Relaxed structures from a DFT study of HfBr4 adsorbed on TiN(111), with a full layer of O in the places of the next N, and H on one O in three

They can include metastable forms and reference structures, such as a clean host or a free molecule. Learned potentials proposed many of the starting structures, and made any amorphous part.

A slab (Br4H4HfN36O24Ti48), relaxed in rev-vdW-DF2 with the first 48 atoms held:
117
Lattice="10.362 0 0 -5.181 8.9737 0 0 0 31.0434" pbc="T T F"
O 1.727 0 5.007
O 6.908 0 5.007
O -0.863 1.496 5.007
O 4.317 1.496 5.007
O 1.727 2.991 5.007
O 6.908 2.991 5.007
O -0.863 4.487 5.007
O 4.317 4.487 5.007
O -3.454 5.982 5.007
O 1.727 5.982 5.007
O -0.863 7.479 5.007
O 4.317 7.479 5.007
Ti 3.454 0 5.958
Ti 8.635 0 5.958
Ti 0.863 1.496 5.958
Ti 6.045 1.496 5.958
Ti -1.727 2.991 5.958
Ti 3.454 2.991 5.958
Ti 0.863 4.487 5.958
Ti 6.045 4.487 5.958
Ti -1.727 5.982 5.958
Ti 3.454 5.982 5.958
Ti -4.317 7.479 5.958
Ti 0.863 7.479 5.958
N 0 0 7.18
N 5.181 0 7.18
N 2.591 1.496 7.18
N 7.772 1.496 7.18
N 0 2.991 7.18
N 5.181 2.991 7.18
N -2.591 4.487 7.18
N 2.591 4.487 7.18
N 0 5.982 7.18
N 5.181 5.982 7.18
N -2.591 7.479 7.18
N 2.591 7.479 7.18
Ti 1.727 0 8.401
Ti 6.908 0 8.401
Ti -0.863 1.496 8.401
Ti 4.317 1.496 8.401
Ti 1.727 2.991 8.401
Ti 6.908 2.991 8.401
Ti -0.863 4.487 8.401
Ti 4.317 4.487 8.401
Ti -3.454 5.982 8.401
Ti 1.727 5.982 8.401
Ti -0.863 7.479 8.401
Ti 4.317 7.479 8.401
N 0.86 1.497 9.632
N 6.041 1.504 9.63
N -1.724 2.995 9.63
N 3.457 2.99 9.627
N 0.866 4.483 9.628
N 6.041 4.487 9.629
N -1.727 5.987 9.628
N 3.456 5.987 9.632
N -4.315 7.476 9.632
N 0.87 7.479 9.628
N -1.731 8.968 9.627
N 3.451 8.973 9.627
Ti 5.181 0.001 10.845
Ti 2.591 1.494 10.846
Ti 7.771 1.496 10.848
Ti 0 5.978 10.846
Ti 0.001 2.995 10.861
Ti 5.178 3.005 10.877
Ti 2.603 4.487 10.861
Ti 7.765 4.496 10.859
Ti 5.181 5.983 10.855
Ti -2.595 7.476 10.875
Ti 2.598 7.48 10.874
Ti 5.176 8.964 10.86
N -0.862 1.505 12.084
N 4.321 1.503 12.081
N 1.714 2.992 12.084
N 6.897 2.993 12.079
N -0.853 4.474 12.084
N 4.325 4.482 12.089
N -3.454 5.991 12.087
N 1.731 5.99 12.078
N -0.875 7.48 12.08
N 4.309 7.48 12.091
N -3.446 8.966 12.079
N 1.734 8.967 12.083
Ti 3.462 5.936 13.247
Ti 3.491 0.065 13.29
Ti 8.667 0.069 13.293
Ti 0.9 1.431 13.273
Ti 6.074 1.436 13.276
Ti 3.383 2.992 13.275
Ti 8.556 3.001 13.279
Ti 6.082 4.518 13.258
Ti 0.908 4.557 13.288
Ti -1.688 5.924 13.265
Ti 0.794 7.485 13.272
Ti 6.006 7.501 13.254
O 10.357 0.004 14.264
O 2.587 1.495 14.282
O 7.768 1.498 14.282
O 2.592 4.477 14.276
O 7.769 4.485 14.274
O 0 5.981 14.278
O -0.002 8.971 14.282
O -0.001 2.99 14.415
O 5.179 2.979 14.379
O -2.578 7.486 14.384
O 2.573 7.484 14.383
O 5.179 5.999 14.559
H -0.001 2.982 15.391
H 5.179 3.019 15.384
H -2.538 7.332 15.375
H 2.527 7.328 15.373
Hf 5.176 6.059 16.59
Br -2.654 6.049 17.162
Br 2.644 6.053 17.166
Br 5.173 3.613 17.448
Br 5.177 8.464 17.355

A slab (Br4H4HfN36O24Ti48), relaxed in vdW-DF2 with the first 48 atoms held:
117
Lattice="10.6041 0 0 -5.3021 9.1834 0 0 0 31.7688" pbc="T T F"
O 1.768 0 5.124
O 7.069 0 5.124
O -0.883 1.531 5.124
O 4.418 1.531 5.124
O 1.768 3.061 5.124
O 7.069 3.061 5.124
O -0.883 4.592 5.124
O 4.418 4.592 5.124
O -3.535 6.122 5.124
O 1.768 6.122 5.124
O -0.883 7.653 5.124
O 4.418 7.653 5.124
Ti 3.534 0 6.098
Ti 8.837 0 6.098
Ti 0.883 1.531 6.098
Ti 6.186 1.531 6.098
Ti -1.768 3.061 6.098
Ti 3.534 3.061 6.098
Ti 0.883 4.592 6.098
Ti 6.186 4.592 6.098
Ti -1.768 6.122 6.098
Ti 3.534 6.122 6.098
Ti -4.418 7.653 6.098
Ti 0.883 7.653 6.098
N 0 0 7.348
N 5.302 0 7.348
N 2.651 1.531 7.348
N 7.953 1.531 7.348
N 0 3.061 7.348
N 5.302 3.061 7.348
N -2.651 4.592 7.348
N 2.651 4.592 7.348
N 0 6.122 7.348
N 5.302 6.122 7.348
N -2.651 7.653 7.348
N 2.651 7.653 7.348
Ti 1.768 0 8.597
Ti 7.069 0 8.597
Ti -0.883 1.531 8.597
Ti 4.418 1.531 8.597
Ti 1.768 3.061 8.597
Ti 7.069 3.061 8.597
Ti -0.883 4.592 8.597
Ti 4.418 4.592 8.597
Ti -3.535 6.122 8.597
Ti 1.768 6.122 8.597
Ti -0.883 7.653 8.597
Ti 4.418 7.653 8.597
N -1.771 9.177 9.85
N 3.531 9.181 9.85
N 0.879 1.532 9.855
N 6.183 1.539 9.852
N -1.764 3.066 9.853
N 3.539 3.06 9.85
N 0.886 4.587 9.851
N 6.182 4.592 9.852
N -1.767 6.127 9.851
N 3.536 6.127 9.855
N -4.415 7.651 9.854
N 0.891 7.653 9.851
Ti 5.303 0 11.086
Ti 2.652 1.531 11.087
Ti 7.955 1.528 11.089
Ti 0.001 3.066 11.117
Ti 5.3 3.077 11.137
Ti 2.665 4.591 11.109
Ti 7.944 4.602 11.108
Ti -0.002 6.117 11.086
Ti 5.302 6.122 11.095
Ti -2.656 7.651 11.134
Ti 2.661 7.653 11.134
Ti 5.296 9.169 11.108
N -0.883 1.539 12.363
N 4.42 1.538 12.358
N 1.755 3.06 12.363
N 7.059 3.063 12.359
N -0.874 4.58 12.364
N 4.427 4.59 12.372
N -3.539 6.131 12.37
N 1.772 6.128 12.357
N 4.412 7.65 12.373
N -0.894 7.653 12.356
N -3.528 9.175 12.359
N 1.775 9.177 12.36
Ti 3.578 0.075 13.598
Ti 8.875 0.083 13.605
Ti 0.924 1.454 13.584
Ti 6.221 1.461 13.582
Ti 3.449 3.061 13.587
Ti 8.744 3.074 13.591
Ti 6.223 4.636 13.573
Ti 0.937 4.673 13.6
Ti -1.719 6.051 13.577
Ti 3.554 6.07 13.558
Ti 0.801 7.661 13.578
Ti 6.136 7.669 13.566
O 10.595 0.005 14.568
O 2.649 1.527 14.586
O 7.949 1.534 14.586
O -2.65 4.592 14.578
O 2.652 4.576 14.579
O 0.003 6.122 14.581
O -0.002 9.181 14.583
O 5.298 3.042 14.69
O -0.002 3.06 14.725
O -2.63 7.664 14.693
O 2.63 7.666 14.691
O 5.302 6.136 14.902
H -0.002 3.052 15.699
H 5.298 3.059 15.683
H -2.584 7.549 15.676
H 2.576 7.546 15.674
Hf 5.297 6.192 16.984
Br -2.722 6.185 17.555
Br 2.711 6.182 17.554
Br 5.294 8.654 17.749
Br 5.296 3.696 17.849
